Relaxed point defects in Ti3AlC4 (Pm-3m)

Each is one defect in a periodic cell, named by the atoms that it adds and removes. Nearby atoms may have rearranged, and its site needn't be the most stable one. Unless it was free, the lattice is the bulk crystal's, which may come from another functional.

One interstitial Cu atom (Al8C32CuTi24), relaxed in r2SCAN with the lattice free:
65
Lattice="8.7021 0.0153 0.0153 0.0153 8.7021 0.0153 8.7327 8.7327 8.7327" pbc="T T T"
Al 4.39 0.01 0.007
Ti 6.54 2.197 0.02
Al 0.013 4.388 0.007
C 6.525 4.353 0.021
Ti 2.199 6.537 0.02
C 4.355 6.523 0.021
Cu 0.831 0.829 0.826
C 2.202 2.2 2.197
Ti 4.374 2.21 2.207
C 6.529 2.213 2.21
Ti 2.213 4.372 2.207
C 4.365 4.363 2.199
Ti 6.512 4.386 2.214
C 8.707 4.409 2.222
C 2.216 6.527 2.21
Ti 4.388 6.509 2.214
C 6.537 6.534 2.201
Ti 8.727 6.552 2.209
C 4.412 8.705 2.222
Ti 6.555 8.725 2.209
C 8.713 8.71 2.322
Ti 8.656 2.371 2.368
Ti 2.374 8.654 2.368
Al 4.381 4.378 4.375
C 6.538 4.377 4.374
Al 8.713 4.394 4.391
C 10.907 4.378 4.375
C 4.379 6.535 4.374
Ti 6.535 6.532 4.363
C 8.729 6.538 4.365
Ti 10.922 6.525 4.398
Al 4.396 8.71 4.391
C 6.541 8.726 4.365
Al 8.73 8.728 4.415
C 10.929 8.72 4.422
C 4.381 10.904 4.375
Ti 6.527 10.919 4.398
C 8.722 10.927 4.422
Ti 10.93 10.928 4.399
C 6.531 6.528 6.525
Ti 8.722 6.482 6.479
C 10.908 6.55 6.547
Ti 13.071 6.548 6.545
Ti 6.485 8.719 6.479
C 8.714 8.712 6.469
C 6.552 10.906 6.547
Ti 13.106 10.935 6.537
Ti 6.55 13.068 6.545
Ti 10.937 13.103 6.537
Ti 10.917 8.74 6.565
C 13.073 8.741 6.551
Ti 8.742 10.914 6.565
C 10.933 10.93 6.555
C 8.744 13.07 6.551
C 13.097 13.094 6.563
Al 8.343 8.341 8.338
C 11.03 8.726 8.723
C 15.177 8.727 8.724
C 13.129 10.942 8.732
C 8.728 11.027 8.723
Ti 11.091 11.089 8.682
C 10.944 13.127 8.732
Al 13.113 13.111 8.738
C 8.73 15.174 8.724
Ti 15.202 15.2 8.747
